Relaxed surfaces of SmNi2P2 (I4/mmm)

Miller indices refer to the conventional cell with roughly a = 3.9 Å, c = 9.4 Å. A slab's termination, or an adsorbate's site, needn't be the most stable one. Unless it was free, the lattice is the bulk crystal's, which may come from another functional.

A (103) slab with C added as an adsorbate (CNi12P12Sm6), relaxed in RPBE with the first 16 atoms held:
31
Lattice="1.9781 7.6199 0 -7.9126 0 0 0 0 21.6641" pbc="T T F"
Ni -5.933 1.371 6.801
Ni -1.977 1.371 6.801
P -3.955 6.707 6.806
P 0.001 6.707 6.806
P -3.955 2.296 7.133
P 0.001 2.296 7.133
Sm -5.934 4.553 7.121
Sm -1.978 4.553 7.121
Ni -5.933 7.569 7.598
Ni -1.977 7.569 7.598
Ni -3.956 6.053 9.026
Ni 0 6.053 9.026
P -3.956 3.744 9.295
P 0 3.744 9.295
Sm -5.934 1.457 9.582
Sm -1.978 1.457 9.582
P -1.97 6.803 9.822
P -5.921 6.812 9.858
Ni -5.91 4.531 10.109
Ni -1.965 4.478 10.153
Ni -0.161 2.964 11.479
Ni -4.016 3.129 11.626
P -0.088 0.656 11.866
Sm -0.005 5.989 12.045
Sm -3.748 6.195 12.111
P -5.975 3.949 12.323
P -2.026 3.832 12.376
Ni -2.18 1.463 12.467
Ni -6.214 1.765 12.488
C -3.495 0.034 12.725
P -4.308 1.383 13.399

A (103) slab with C added as an adsorbate (CNi12P12Sm6), relaxed in RPBE with the first 16 atoms held:
31
Lattice="1.9781 7.6199 0 -7.9126 0 0 0 0 21.6641" pbc="T T F"
Ni -5.933 1.371 6.801
Ni -1.977 1.371 6.801
P -3.955 6.707 6.806
P 0.001 6.707 6.806
P -3.955 2.296 7.133
P 0.001 2.296 7.133
Sm -5.934 4.553 7.121
Sm -1.978 4.553 7.121
Ni -5.933 7.569 7.598
Ni -1.977 7.569 7.598
Ni -3.956 6.053 9.026
Ni 0 6.053 9.026
P -3.956 3.744 9.295
P 0 3.744 9.295
Sm -5.934 1.457 9.582
Sm -1.978 1.457 9.582
P -5.935 6.812 9.874
P -1.977 6.781 9.872
Ni -5.933 4.485 10.142
Ni -1.979 4.488 10.165
Ni -3.926 2.983 11.487
Ni -0.022 2.999 11.479
P -0.01 0.711 11.916
P -3.936 0.66 12.07
Sm 0.048 6.05 12.187
Sm -3.99 6.051 12.184
Ni -5.93 1.558 12.349
Ni -1.971 1.613 12.375
P -5.928 3.747 12.355
P -1.976 3.883 12.388
C -5.927 5.111 13.345
